Relaxed structures: amorphous SiO2/HfO2 with an oxide layer of 50% Sc and 50% Yb

Each slab has the added oxide between SiO2 below and HfO2 above. Learned potentials melted, quenched and relaxed it. DFT then relaxed only its middle, for up to 12 steps.

A slab (Hf24O108Sc4Si24Yb4), relaxed in r2SCAN:
164
Lattice="10.5 0 0 0 10.5 0 0 0 30" pbc="T T F"
O 4.485 0.013 5.278
O 4.401 7.62 5.34
O 4.502 2.638 5.824
O 2.312 8.982 5.918
Si 3.951 9.093 5.877
O 3.802 5.15 6.02
Si 5.057 1.201 6.275
O 6.688 1.162 6.44
Si 4.222 6.594 6.621
O 2.048 3.235 6.652
Si 3.596 3.694 6.668
O 0.42 6.954 7.055
Si 1.615 8.083 7.127
O 8.996 0.065 7.327
O 10.227 4.294 7.277
O 4.698 9.013 7.34
O 5.656 6.439 7.364
O 2.917 7.122 7.536
O 8.428 6.353 7.553
Si 7.608 0.792 7.756
O 4.47 0.941 7.792
Si 0.862 3.185 7.752
Si 9.959 5.845 7.794
O 0.477 1.61 7.935
O 0.916 9.347 7.928
Si 10.395 0.1 8.189
O 4.059 3.789 8.216
Si 6.963 6.134 8.256
O 6.933 4.547 8.546
Si 5.059 10.08 8.488
O 8.03 2.126 8.627
O 6.671 10.283 8.655
O 1.39 3.783 9.179
O 10.314 5.885 9.384
Si 7.344 3.293 9.486
O 6.834 7.095 9.575
O 9.961 0.066 9.743
Si 4.471 3.27 9.717
O 4.223 9.721 9.785
O 5.922 2.595 9.878
Si 0.96 5.027 10.157
O 2.279 5.983 10.38
O 4.609 4.681 10.495
O 3.564 2.283 10.696
O 8.294 3.739 10.681
O 8.723 8.42 10.724
Si 7.299 7.702 11.007
Si 9.705 9.646 11.006
Si 3.644 5.742 11.206
O 4.619 7.002 11.469
Sc 4.188 8.971 11.525
O 0.612 9.095 11.546
O 0.425 4.683 11.639
O 6.37 8.84 11.769
O 7.503 6.457 12.055
O 9.046 0.083 12.204
Si 3.641 1.614 12.175
Sc 8.804 4.788 12.22
O 4.674 0.354 12.414
O 3.424 5.261 12.729
O 2.093 1.276 12.753
Si 1.172 8.582 12.983
O 2.748 8.774 12.971
O 7.083 4.154 13.224
Yb 5.672 5.962 13.25
O 0.634 7.134 13.378
O 3.883 2.609 13.495
Yb 1.452 5.222 13.576
Yb 6.24 9.904 13.649
Si 9.542 0.223 13.724
O 9.896 4.524 14.017
O 0.217 9.597 14.078
Si 2.509 1.984 14.212
O 9.798 1.671 14.281
O 6.005 7.828 14.38
Si 6.752 3.519 14.68
O 8.351 10.027 14.674
O 1.533 3.139 14.828
O 6.752 1.904 14.893
O 5.419 4.419 15.019
O 2.92 0.822 15.252
O 2.791 5.97 15.283
Hf 9.978 3.274 15.458
O 7.953 4.082 15.689
O 8.899 6.861 15.827
Hf 9.718 8.585 15.837
O 5.612 10.138 15.889
O 1.088 7.968 16.001
O 3.784 8.298 16.13
Si 2.503 7.283 16.183
Sc 7.413 0.573 16.364
Sc 5.944 8.104 16.359
Yb 4.253 4.964 16.659
Hf 3.681 10.345 16.745
O 7.861 8.983 16.917
O 9.099 1.795 16.999
O 10.177 4.711 17.103
Hf 8.135 5.606 17.113
O 6.101 6.146 17.135
O 2.585 3.832 17.558
O 2.167 1.192 17.703
O 2.563 6.527 17.696
O 10.219 9.349 17.727
O 5.072 3.523 18.048
O 4.654 0.905 18.198
O 7.781 3.852 18.204
O 2.618 9.245 18.165
Hf 1.192 5.013 18.372
O 7.452 0.309 18.542
O 5.287 8.586 18.653
O 7.963 7.008 18.784
Hf 1.121 10.46 18.828
Hf 8.7 2.038 18.907
Hf 3.287 2.454 18.877
Hf 8.566 9.018 18.927
Si 6.358 3.75 18.979
Hf 2.754 7.759 19.539
O 10.109 3.214 19.615
O 0.931 6.55 19.685
Hf 5.701 10.388 19.662
O 9.754 0.321 19.828
O 6.753 2.389 19.825
O 4.1 6.14 19.848
Hf 6.059 6.965 19.817
O 2.001 4.099 19.996
O 6.373 4.933 20.048
O 1.865 1.493 20.311
O 1.397 9.129 20.302
O 7.065 8.995 20.469
O 4.328 3.141 20.562
O 4.32 0.524 20.822
O 9.507 8.276 20.827
O 3.913 8.357 21.105
Hf 0.657 3.089 21.335
Hf 3.409 4.852 21.384
Hf 0.248 6.71 21.686
O 6.6 6.889 21.746
Hf 0.123 10.03 21.749
O 6.807 1.027 21.847
Hf 5.996 2.988 21.759
O 2.262 6.397 21.991
Hf 3.165 1.306 22.227
O 10.355 4.731 22.273
Hf 8.028 8.349 22.308
O 10.314 1.563 22.369
O 2.413 3.234 22.399
O 5.047 4.858 22.501
O 1.88 10.361 22.53
O 7.835 3.438 22.564
O 0.793 8.272 22.778
Hf 2.885 8.43 22.782
O 8.97 10.029 22.925
O 9.091 6.771 23.014
O 4.882 2.049 23.05
Hf 5.921 0.114 23.464
Hf 8.603 1.687 23.485
Hf 5.689 6.571 23.524
O 4.002 10.163 23.482
O 6.487 8.642 23.634
Hf 8.728 4.814 23.699
O 3.935 7.303 24.026
O 7.073 5.573 24.498
O 9.326 3.158 24.603
O 7.161 0.995 24.654

A slab (Hf24O108Sc4Si24Yb4), relaxed in r2SCAN:
164
Lattice="10.5 0 0 0 10.5 0 0 0 29" pbc="T T F"
O 0.985 2.749 5.236
O 1.237 5.369 5.363
O 4.037 5.784 5.434
O 2.121 0.061 5.61
O 10.129 0.573 5.611
O 2.299 7.861 5.588
O 9.185 4.072 5.819
Si 1.067 1.28 5.945
Si 0.334 4.105 5.934
O 6.572 4.59 5.922
Si 2.515 6.272 5.911
O 8.583 8.67 5.916
O 7.373 2.01 5.998
O 6.233 7.219 5.982
Si 5.492 5.781 6.248
Si 7.741 3.559 6.45
Si 1.964 9.177 6.485
Si 9.562 9.841 6.524
O 6.373 9.893 6.455
Si 7.108 8.425 6.614
Si 7.122 0.737 7.013
O 0.416 9.106 7.035
O 8.574 0.166 7.54
O 1.441 1.63 7.514
O 0.587 4.054 7.534
O 2.531 6.176 7.529
O 5.068 5.57 7.808
O 2.905 9.26 7.811
O 7.752 3.458 8.105
O 3.155 3.699 8.079
O 7.347 8.009 8.174
O 6.284 1.317 8.27
Si 1.657 3.068 8.251
Si 3.575 5.255 8.363
Si 6.94 2.523 9.134
Si 2.774 9.596 9.386
O 1.19 9.679 9.714
O 1.194 2.873 9.804
Si 7.721 8.202 9.759
O 3.386 5.631 9.909
O 9.326 8.55 9.936
O 3.519 0.39 10.045
O 5.913 3.466 9.962
O 7.943 1.777 10.14
O 3.444 8.305 10.138
O 1.121 7.078 10.216
O 6.708 9.246 10.416
Si 0.336 8.525 10.491
Si 2.694 6.933 10.56
O 7.581 6.799 10.663
Si 0.847 2.567 11.369
Si 3.455 1.028 11.557
Si 5.627 3.387 11.564
Si 8.209 1.812 11.729
O 4.441 2.301 11.694
O 9.824 2.112 11.774
O 1.921 1.442 11.882
O 0.639 8.777 12.053
O 1.158 3.918 12.195
O 5.027 4.753 12.171
O 3.042 6.768 12.163
O 7.054 2.92 12.255
Si 7.297 6.894 12.257
Yb 6.052 9.566 12.327
O 5.643 7.209 12.446
O 7.784 0.453 12.494
O 4.075 0.012 12.675
Si 4.454 6.123 12.825
O 7.819 8.259 12.923
O 7.749 5.582 13.068
O 0.568 6.162 13.431
Si 0.719 4.567 13.614
Hf 1.429 7.936 13.662
O 9.719 4.015 13.973
Sc 8.404 9.795 14.191
O 4.096 6.079 14.347
Si 8.384 4.82 14.357
O 10.351 8.878 14.567
O 2.864 8.86 14.738
O 1.727 4.116 14.811
O 6.24 9.88 14.751
Yb 3.895 0.306 14.953
O 8.663 0.998 15.154
O 7.353 3.875 15.15
O 8.693 5.941 15.541
O 1.804 0.772 15.576
O 1.461 6.999 15.689
O 4.857 2.033 15.763
Sc 6.867 1.983 15.844
Sc 3.07 5.479 15.958
Hf 9.941 7.459 16.027
O 8.429 8.857 16.177
Yb 10.253 0.267 16.34
Sc 1.716 2.641 16.346
O 4.929 4.846 16.651
Hf 6.431 9.224 16.739
Hf 2.625 8.546 16.755
O 4.382 9.569 16.79
Yb 6.959 5.09 16.978
O 0.648 8.941 17.075
O 0 2.158 17.245
O 6.997 0.552 17.314
O 2.595 4.12 17.338
O 6.472 7.274 17.412
O 3.236 6.892 17.621
O 6.555 3.012 17.726
Hf 4.496 3.223 17.74
O 3.086 1.666 17.797
O 10.076 6.994 17.98
O 9.905 10.484 18.7
O 7.819 5.556 18.94
O 2.204 9.445 18.925
Hf 0.233 8.717 19.047
O 6.615 9.369 19.035
O 10.37 4.026 19.137
Hf 10.201 2.04 19.192
Hf 6.789 0.885 19.269
Hf 3.041 0.674 19.442
O 4.277 4.399 19.381
Hf 6.797 7.361 19.361
Hf 9.731 5.765 19.516
Hf 3.316 6.039 19.455
O 4.944 1.502 19.732
O 8.339 1.952 19.95
O 1.303 7.01 19.948
O 1.513 1.801 20.007
O 4.868 7.182 19.979
O 8.731 7.685 20.036
O 3.187 0.681 21.609
O 6.696 0.685 21.607
O 10.197 0.684 21.603
O 3.185 5.933 21.611
O 6.694 5.938 21.607
O 10.192 5.938 21.613
O 3.19 3.205 21.809
O 6.693 3.209 21.799
O 10.191 3.212 21.801
O 3.2 8.458 21.806
O 6.699 8.461 21.798
O 10.202 8.459 21.806
Hf 1.439 2.091 22.092
Hf 4.943 2.094 22.095
Hf 8.444 2.094 22.088
Hf 1.449 7.342 22.099
Hf 4.949 7.345 22.093
Hf 8.449 7.345 22.093
Hf 3.191 4.677 23.194
Hf 6.694 4.679 23.188
Hf 10.191 4.678 23.194
Hf 3.2 9.927 23.195
Hf 6.702 9.927 23.189
Hf 10.202 9.93 23.19
O 1.443 0.716 23.564
O 4.946 0.718 23.563
O 8.453 0.718 23.558
O 1.437 3.525 23.621
O 4.945 3.529 23.619
O 8.441 3.528 23.617
O 1.443 5.966 23.571
O 4.941 5.969 23.561
O 8.44 5.97 23.566
O 1.454 8.774 23.627
O 4.955 8.777 23.621
O 8.448 8.777 23.619

A slab (Hf24O108Sc4Si24Yb4), relaxed in r2SCAN:
164
Lattice="10.5 0 0 0 10.5 0 0 0 29" pbc="T T F"
O 5.09 1.649 5.516
O 2.459 2.173 5.531
O 3.092 10.142 5.498
O 7.808 2.2 5.78
O 2.63 7.328 5.805
Si 3.602 1.123 6.001
O 6.095 4.151 6.042
O 10.441 2.784 6.095
Si 6.279 2.517 6.232
O 2.141 4.635 6.189
O 9.418 0.23 6.259
O 0.182 6.115 6.251
Si 3.26 8.761 6.348
Si 1.507 3.139 6.428
Si 9.194 1.832 6.557
Si 1.749 6.162 6.581
O 4.846 8.746 6.572
O 8.343 5.433 6.688
O 9.32 8.074 6.815
Si 6.777 5.261 7.032
O 6.265 6.781 6.988
O 7.219 9.412 7.11
Si 9.443 6.507 7.187
Si 8.832 9.543 7.211
Si 6.088 8.315 7.478
O 3.617 1.126 7.632
O 6.202 2.205 7.831
O 2.619 8.9 7.826
O 1.699 2.822 8.023
O 8.988 1.961 8.182
O 1.749 6.509 8.188
O 6.53 4.688 8.532
Si 3.077 2.262 8.659
O 9.324 9.931 8.71
O 4.138 3.494 8.759
O 9.465 6.393 8.818
Si 5.746 3.326 8.909
Si 2.61 7.685 8.9
O 5.972 8.357 9.111
O 3.969 6.852 9.214
Si 8.936 0.858 9.382
O 1.327 7.825 10.048
O 2.686 1.741 10.125
Si 10.395 6.906 10.105
Si 5.316 7.297 10.135
O 7.495 0.798 10.198
O 6.104 3.259 10.487
O 9.76 1.077 10.793
O 6.636 6.568 10.791
O 0.242 5.523 10.941
O 9.2 7.636 11.009
O 4.569 8.016 11.355
O 4.25 4.994 11.494
Si 8.314 0.987 11.637
Si 3.13 1.466 11.645
O 3.414 10.384 11.657
Si 5.24 3.753 11.799
Si 7.896 6.962 11.764
O 4.398 2.356 12.061
Si 4.128 9.168 12.399
O 8.031 2.247 12.532
Si 10.233 5.348 12.489
O 8.58 5.64 12.474
O 8.109 10.204 12.603
O 2.056 1.801 12.841
Yb 3.086 6.096 12.836
O 7.321 7.846 13.001
O 5.471 9.797 13.094
O 6.06 4.098 13.169
O 3.124 8.322 13.304
O 10.184 3.996 13.383
O 0.79 6.228 13.357
Si 7.033 9.372 13.482
Sc 8.012 3.574 13.861
O 2.61 4.274 13.915
Si 2.521 2.67 14.141
O 4.415 6.246 14.488
O 3.95 2.29 14.768
O 7.011 9.742 15.043
Yb 4.925 4.299 15.203
Hf 0.661 4.813 15.16
O 1.405 2.608 15.344
Sc 3.422 7.852 15.263
Yb 5.382 0.788 15.414
O 6.522 2.755 15.38
O 9.014 2.853 15.511
O 9.649 5.911 15.584
O 1.947 6.294 15.703
O 1.688 9.104 15.694
Yb 10.275 1.165 15.803
Sc 0.015 7.899 15.849
O 4.185 9.646 15.817
O 9.513 9.725 15.906
Hf 7.621 2.725 17.094
Sc 7.825 9.441 17.105
O 3.646 4.307 17.17
O 6.292 4.647 17.155
Hf 2.764 9.841 17.234
O 6.561 0.821 17.282
O 3.87 1.202 17.273
O 1.056 4.377 17.335
O 8.912 7.695 17.315
O 1.298 0.893 17.422
O 3.547 7.785 17.385
O 6.419 7.768 17.457
O 0.962 7.63 17.634
O 9.213 1.547 17.672
Hf 2.408 6.133 17.748
Hf 2.492 2.676 17.762
Hf 7.725 6.119 17.837
O 8.685 4.223 17.963
Hf 5.254 0.855 18.916
Hf 5.084 4.381 18.89
Hf 5.063 7.954 18.896
O 3.962 9.718 18.922
O 9.115 9.71 18.877
Hf 10.45 0.692 18.997
Hf 10.352 4.516 18.995
Hf 10.149 7.998 19.017
O 3.984 6.078 19.092
O 3.815 2.744 19.236
O 6.448 2.674 19.214
O 0.985 2.663 19.337
O 9.189 6.207 19.296
O 1.26 5.957 19.445
O 6.485 6.039 19.429
O 1.154 9.601 19.407
O 6.373 9.651 19.433
O 0.025 0.881 21.043
O 0.02 4.376 21.044
O 0.023 7.878 21.045
O 5.275 0.875 21.055
O 5.27 4.37 21.057
O 5.272 7.866 21.056
O 2.554 0.875 21.239
O 7.803 0.873 21.248
O 2.55 4.379 21.241
O 2.552 7.878 21.241
O 7.797 4.37 21.257
O 7.801 7.873 21.252
Hf 1.437 2.626 21.522
Hf 6.686 2.621 21.543
Hf 1.436 6.128 21.525
Hf 6.686 6.122 21.543
Hf 1.437 9.627 21.525
Hf 6.689 9.623 21.539
Hf 4.021 0.874 22.636
Hf 9.278 0.874 22.634
Hf 4.019 4.375 22.637
Hf 9.278 4.372 22.635
Hf 4.019 7.874 22.637
Hf 9.276 7.874 22.635
O 0.073 2.627 23.001
O 5.316 2.621 23.016
O 0.072 6.125 23.002
O 5.317 6.119 23.016
O 0.071 9.629 23
O 5.315 9.623 23.006
O 2.874 2.626 23.052
O 8.131 2.62 23.069
O 2.873 6.128 23.056
O 8.132 6.125 23.065
O 2.873 9.626 23.059
O 8.13 9.625 23.065

A slab (Hf24O108Sc4Si24Yb4), relaxed in r2SCAN:
164
Lattice="10.5 0 0 0 10.5 0 0 0 29" pbc="T T F"
O 4.387 8.602 5.336
O 2.157 7.042 5.476
O 7.006 9.18 5.502
O 1.742 9.541 5.554
O 4.971 0.527 5.747
O 9.665 8.575 5.764
Si 2.89 8.423 5.912
Si 5.517 9.542 6.053
O 5.868 2.868 6.191
O 2.182 4.626 6.216
O 10.315 5.756 6.156
O 10.125 0.453 6.284
O 7.888 6.806 6.26
Si 8.16 8.385 6.335
O 8.047 4.34 6.361
Si 0.329 9.527 6.374
O 3.144 2.26 6.499
Si 1.388 6 6.454
Si 4.702 1.822 6.658
O 0.4 2.81 6.675
Si 8.85 5.644 6.825
Si 1.938 3.24 6.979
Si 7.188 3.207 7.083
O 8.286 2.009 7.238
Si 9.874 1.693 7.256
O 3.113 8.473 7.529
O 5.635 9.435 7.666
O 8.072 8.752 7.929
O 0.643 9.047 7.912
O 1.496 6.551 7.985
O 4.987 1.571 8.25
O 8.966 5.626 8.448
Si 1.843 8.073 8.453
O 1.97 3.516 8.564
O 6.578 3.609 8.552
O 10.328 1.296 8.741
Si 6.776 9.222 8.793
Si 5.501 2.656 9.363
O 7.327 0.006 9.66
O 4.099 3.183 9.94
Si 9.456 5.447 9.946
O 6.384 8.153 9.938
O 1.89 8.394 9.988
Si 2.462 3.164 10.099
Si 0.051 1.256 10.304
O 10.157 4.075 10.361
O 1.529 1.869 10.501
O 10.27 6.739 10.477
O 6.381 2.153 10.625
O 4.067 7.614 10.849
Si 7.542 1.046 10.885
O 9.053 1.828 10.856
O 8.159 5.416 10.987
O 0.102 10.356 11.118
Si 5.573 7.856 11.315
Si 2.628 7.975 11.344
O 2.403 3.93 11.546
O 5.984 6.406 11.912
O 1.914 6.703 12.018
Si 0.291 6.753 12.018
Sc 9.125 3.664 12.091
O 2.313 9.277 12.311
O 7.509 0.613 12.404
Si 7.45 5.947 12.366
Si 0.658 9.63 12.444
O 5.574 8.96 12.457
O 10.41 8.216 12.61
O 10.222 5.463 12.807
Si 2.982 3.268 12.948
O 3.025 1.662 12.99
O 7.365 4.508 13.149
O 4.47 3.804 13.347
O 8.096 7.054 13.325
O 9.895 3.058 13.795
Yb 6.642 9.989 13.847
O 0.659 10.462 13.8
O 2.031 3.839 14.18
Yb 3.001 10.483 14.255
Hf 5.792 4.55 14.546
Hf 0.194 4.825 14.715
Yb 0.175 1.571 15.048
O 5.02 0.151 15.085
O 6.138 6.511 15.142
O 8.059 9.126 15.12
O 1.025 6.509 15.162
O 3.026 8.186 15.285
Hf 8.042 7.1 15.398
O 2.18 1.338 15.66
O 8.929 5.273 15.668
O 6.564 3.488 15.944
O 4.297 4.87 15.976
O 8.854 1.326 16.118
Sc 2.81 3.196 16.078
Si 1.754 7.552 16.181
O 0.675 3.657 16.36
Hf 4.463 6.962 16.453
Sc 8.345 3.104 16.869
O 0.549 8.354 16.906
O 5.592 8.535 17.024
Sc 8.454 10.007 16.957
Hf 4.887 0.103 17.099
O 4.267 2.096 17.29
O 2.677 6.765 17.308
O 8.264 7.823 17.337
O 3.235 9.681 17.439
Yb 5.33 4.024 17.85
O 6.78 0.02 18.048
O 2.727 3.834 18.059
O 5.692 6.181 18.063
O 9.813 2.783 18.378
O 7.058 2.873 18.372
Hf 0.724 4.231 18.375
O 9.805 10.128 18.427
O 10.421 5.979 18.564
Hf 10.112 7.94 18.729
Hf 6.52 7.887 18.764
O 4.518 0.538 19.304
Hf 3.157 2.172 19.268
O 1.824 0.627 19.352
Hf 3.013 9.425 19.356
Hf 10.249 1.175 19.599
Hf 6.505 1.4 19.602
O 4.933 3.017 19.828
O 8.296 8.155 19.789
O 1.317 8.407 19.774
O 4.842 8.43 19.752
O 1.294 2.991 19.896
O 8.362 1.321 20.149
O 3.104 4.644 21.461
O 6.606 4.64 21.46
O 10.104 4.643 21.459
O 3.111 9.889 21.456
O 6.605 9.892 21.458
O 10.112 9.894 21.455
O 3.107 2.116 21.646
O 6.609 7.362 21.648
O 6.602 2.115 21.651
O 10.104 2.118 21.653
O 3.105 7.364 21.657
O 10.101 7.366 21.654
Hf 1.355 3.233 21.939
Hf 4.854 3.235 21.941
Hf 8.353 3.233 21.941
Hf 1.354 8.48 21.939
Hf 4.858 8.481 21.94
Hf 8.354 8.483 21.939
Hf 3.107 0.645 23.038
Hf 6.604 0.647 23.042
Hf 10.106 0.645 23.039
Hf 3.102 5.894 23.046
Hf 6.605 5.896 23.043
Hf 10.1 5.895 23.044
O 1.352 4.599 23.415
O 4.852 4.603 23.416
O 8.352 4.603 23.415
O 1.359 9.849 23.41
O 4.858 9.852 23.412
O 8.359 9.856 23.407
O 1.359 1.791 23.463
O 4.853 1.796 23.469
O 8.353 1.796 23.468
O 1.348 7.041 23.469
O 4.857 7.044 23.467
O 8.351 7.047 23.474

A slab (Hf24O108Sc4Si24Yb4), relaxed in r2SCAN:
164
Lattice="10.5 0 0 0 10.5 0 0 0 28" pbc="T T F"
O 2.104 0.169 5.13
O 1.002 2.716 5.067
O 2.278 7.878 5.089
O 9.487 4.816 5.185
O 1.642 5.239 5.196
O 3.65 2.209 5.333
O 10.461 9.365 5.392
Si 0.465 4.179 5.61
Si 2.14 1.703 5.682
Si 1.547 9.244 5.671
O 7.857 9.764 5.738
O 6.905 5.936 5.833
O 4.192 6.049 5.775
Si 2.596 6.413 5.794
O 9.032 7.354 5.775
O 5.622 3.816 5.931
Si 8.516 5.862 6.046
O 6.033 1.217 6.104
Si 9.152 8.893 6.204
Si 4.952 2.414 6.28
Si 5.515 5.344 6.447
Si 6.982 0.121 6.806
O 0.287 3.91 7.2
O 2.01 1.713 7.318
O 2.138 6.531 7.349
O 1.738 9.137 7.275
O 8.753 5.523 7.61
O 6.092 9.52 7.636
O 8.085 0.843 7.79
O 4.447 2.524 7.831
O 9.304 9.105 7.839
O 5.449 5.414 8.083
O 3.814 0.083 8.198
Si 2.284 7.912 8.171
Si 9.769 4.477 8.3
Si 3.244 1.565 8.36
O 6.666 3.107 8.353
O 3.886 8.082 8.42
Si 4.805 9.402 8.607
Si 7.899 2.128 8.79
O 9.195 3.036 8.78
Si 5.99 4.34 9.203
Si 10.258 9.103 9.181
O 1.07 8.002 9.322
O 0.432 0.045 9.601
O 10.381 5.185 9.583
O 2.623 1.621 9.858
O 4.655 4.304 10.136
O 5.371 9.391 10.119
O 9.197 8.636 10.28
O 7.599 1.842 10.379
O 7.189 4.5 10.351
Si 1.398 0.858 10.636
O 2.692 6.063 10.783
O 5.188 6.845 10.859
Si 4.17 5.571 11.047
Yb 0.694 6.163 11.133
Si 7.58 3.208 11.302
O 0.625 2.02 11.427
Si 5.356 8.363 11.38
O 1.967 10.272 11.736
O 8.985 3.407 12.063
Hf 8.667 8.742 12.152
O 6.688 8.474 12.278
O 4.134 8.846 12.32
O 6.407 3.086 12.407
Si 10.494 3.027 12.52
O 10.33 7.63 12.503
O 4.359 5.064 12.58
O 0.77 4.465 12.671
O 9.01 10.488 12.8
Si 2.842 9.577 12.908
O 2.091 8.444 13.818
O 3.243 0.175 14.045
O 0.102 2.318 14.018
Si 6.294 2.977 14.008
Si 4.677 5.51 14.074
O 5.429 6.907 14.258
O 8.515 7.982 14.263
Sc 0.047 8.244 14.431
Sc 8.8 0.939 14.516
O 5.084 2.005 14.457
O 7.697 2.597 14.636
O 5.649 4.351 14.737
O 6.724 10.161 14.749
Yb 1.292 4.584 14.833
O 3.261 5.684 14.849
Hf 6.735 8.22 14.932
Sc 1.768 1.232 15.122
O 10.443 10.198 15.173
O 2.551 3.014 15.276
Hf 4.915 0.283 15.438
O 0.746 6.636 15.351
Sc 2.845 7.593 15.507
O 4.556 8.794 16.078
O 10.106 4.397 16.336
Yb 4.381 3.044 16.469
O 3.361 0.974 16.59
O 1.625 8.67 16.71
O 8.883 1.156 16.765
O 5.915 1.308 16.897
O 6.878 8.157 16.942
O 0.934 1.277 17.031
O 9.636 8.106 17.131
O 1.893 5.182 17.173
Hf 10.167 10.064 17.228
Hf 0.002 6.204 17.259
Hf 10.046 2.799 17.474
O 4.87 4.838 17.58
Hf 5.09 8.482 18.103
O 8.707 6.08 18.262
O 3.591 7.111 18.304
Hf 7.244 1.264 18.387
O 3.296 2.969 18.393
O 8.368 3.052 18.373
Hf 2.42 1.207 18.474
Yb 6.937 4.739 18.478
Hf 3.154 4.995 18.594
Hf 8.053 8.02 18.577
Hf 2.072 8.406 18.615
O 3.522 9.815 18.646
O 8.653 9.99 18.59
O 0.756 2.853 19.021
O 0.911 6.715 19.01
O 6.217 6.873 19.012
O 6.173 9.905 19.001
O 0.893 10.085 18.967
O 6.058 2.85 19.08
O 2.141 1.289 20.64
O 7.388 1.285 20.628
O 2.144 4.787 20.647
O 7.391 4.792 20.631
O 2.141 8.282 20.64
O 7.389 8.284 20.635
O 4.861 1.278 20.828
O 10.116 1.288 20.83
O 4.866 4.781 20.837
O 10.117 4.784 20.834
O 4.864 8.278 20.834
O 10.116 8.286 20.828
Hf 0.734 3.036 21.128
Hf 5.977 3.03 21.112
Hf 0.735 6.535 21.125
Hf 5.983 6.531 21.122
Hf 0.732 10.035 21.119
Hf 5.978 10.03 21.117
Hf 3.397 1.277 22.225
Hf 8.644 1.284 22.214
Hf 3.4 4.778 22.23
Hf 8.644 4.784 22.217
Hf 3.397 8.276 22.225
Hf 8.647 8.285 22.217
O 2.105 3.029 22.603
O 4.548 3.024 22.647
O 7.352 3.037 22.579
O 9.792 3.033 22.649
O 2.104 6.537 22.602
O 7.354 6.536 22.596
O 9.794 6.537 22.643
O 2.105 10.034 22.591
O 4.548 10.027 22.65
O 7.353 10.04 22.586
O 9.794 10.035 22.642
O 4.548 6.526 22.652

A slab (Hf24O108Sc4Si24Yb4), relaxed in r2SCAN:
164
Lattice="10.5 0 0 0 10.5 0 0 0 29" pbc="T T F"
O 3.56 4.599 5.233
O 1.228 3.155 5.436
O 6.222 5.467 5.487
O 5.62 2.829 5.559
O 1.014 5.761 5.585
O 0.452 0.403 5.83
O 6.392 0.08 5.944
Si 5.069 4.354 5.879
Si 2.032 4.522 5.884
O 8.871 6.285 5.9
O 6.923 8.059 6.008
O 0.21 8.219 6.09
Si 7.275 6.494 6.242
Si 0.953 1.858 6.396
Si 10.4 6.647 6.387
Si 6.131 1.59 6.511
Si 7.186 9.444 6.823
Si 10.399 9.663 6.763
O 8.786 9.761 6.933
O 2.431 1.623 7.006
O 7.603 1.926 7.07
O 10.278 2.245 7.451
O 4.848 4.446 7.486
O 2.263 4.556 7.496
O 5.017 1.381 7.664
O 8.531 4.134 7.826
O 7.056 6.276 7.833
Si 8.781 2.547 7.958
O 0.083 6.417 7.997
Si 3.51 1.493 8.198
O 0.661 9.747 8.208
O 6.623 9.384 8.358
Si 3.548 4.322 8.455
Si 7.683 5.137 8.764
O 3.064 0.186 9.007
O 3.448 2.837 9.103
Si 10.324 5.876 9.51
Si 1.633 10.077 9.472
O 8.861 2.282 9.557
O 6.524 4.439 9.643
O 3.561 5.347 9.666
O 0.628 4.556 9.833
O 8.741 5.652 9.863
Si 7.027 9.34 9.952
O 8.101 0.007 10.341
O 2.029 8.718 10.256
O 1.012 0.651 10.457
O 0.018 7.14 10.515
O 7.625 7.958 10.472
Yb 0.855 2.704 10.728
O 4.48 7.438 10.834
Si 8.26 1.505 10.867
O 5.732 9.686 10.88
Si 3.66 6.085 11.076
Si 1.271 7.746 11.288
Sc 6.172 3.973 11.441
O 6.989 2.198 11.529
O 2.245 6.508 11.734
Si 5.004 8.613 11.845
O 9.542 1.737 11.914
O 2.246 3.163 12.101
Sc 8.042 7.048 12.139
O 4.463 5.145 12.166
O 0.798 8.527 12.617
O 6.991 5.303 12.711
O 3.848 9.348 12.664
O 9.672 5.881 12.875
O 5.989 7.72 12.857
Yb 2.122 10.009 13.479
Si 9.751 1.709 13.562
O 8.698 8.383 13.684
Hf 5.42 5.962 13.828
O 0.825 1.462 13.877
O 9.362 3.255 13.95
Yb 2.2 3.348 14.05
Si 9.766 4.812 14.094
O 8.768 0.596 14.196
Yb 0.03 7.405 14.379
O 0.833 4.957 14.566
O 3.639 5.038 14.824
O 2.038 8.172 14.83
Si 8.669 9.576 14.834
O 3.809 2.343 15.317
O 6.158 4.76 15.322
O 8.931 5.64 15.252
O 4.82 7.278 15.314
O 2.839 0.035 15.442
O 10.177 9.296 15.535
O 7.335 9.351 15.71
Hf 2.941 6.761 15.945
Hf 4.536 3.977 16.399
Si 3.602 1.098 16.536
Sc 5.686 8.668 16.546
O 8.151 3.191 16.687
Hf 7.677 5.127 16.698
Hf 1.637 9.322 16.693
O 0.921 7.105 16.8
O 5.025 0.279 17.009
O 3.288 8.272 17.193
O 3.226 5.24 17.413
O 6.874 6.917 17.372
O 8.637 0.595 17.594
O 3.795 2.428 17.65
O 2.334 0.583 17.658
O 5.919 4.475 17.833
Si 8.213 2.141 17.875
O 9.37 5.466 18.084
O 0.443 9.142 18.37
Hf 10.388 7.161 18.493
O 6.741 2.248 18.69
O 5.861 8.913 18.685
Hf 5.916 0.365 18.934
O 9.315 2.531 18.983
O 8.713 8.239 19.129
O 1.491 3.533 19.226
Hf 9.599 10.411 19.244
Hf 2.598 1.807 19.341
Hf 6.938 7.367 19.277
Hf 2.859 5.068 19.379
Sc 10.074 4.183 19.554
Hf 5.928 3.986 19.736
O 0.965 6.011 19.799
O 4.297 0.718 19.927
O 0.846 0.785 19.941
O 4.021 3.463 19.856
O 7.531 5.481 19.945
O 4.659 5.847 19.923
O 7.752 0.233 20.001
O 2.633 2.094 21.567
O 6.136 2.098 21.564
O 9.627 2.101 21.568
O 2.649 7.344 21.56
O 6.143 7.347 21.56
O 9.635 7.348 21.566
O 2.642 4.816 21.759
O 6.142 4.819 21.762
O 9.642 4.822 21.77
O 2.638 10.068 21.756
O 6.142 10.072 21.755
O 9.64 10.071 21.758
Hf 0.889 0.684 22.049
Hf 4.39 0.686 22.044
Hf 7.89 0.69 22.047
Hf 0.894 5.932 22.049
Hf 4.393 5.935 22.046
Hf 7.89 5.938 22.052
Hf 2.644 8.597 23.145
Hf 6.143 8.6 23.144
Hf 9.641 8.601 23.149
Hf 2.639 3.348 23.152
Hf 6.138 3.348 23.152
Hf 9.637 3.349 23.156
O 0.883 2.052 23.522
O 4.389 2.054 23.519
O 7.883 2.056 23.525
O 0.899 7.303 23.516
O 4.397 7.305 23.517
O 7.887 7.307 23.524
O 0.893 4.494 23.582
O 4.388 4.498 23.577
O 7.888 4.499 23.581
O 0.891 9.743 23.575
O 4.391 9.747 23.569
O 7.893 9.75 23.572
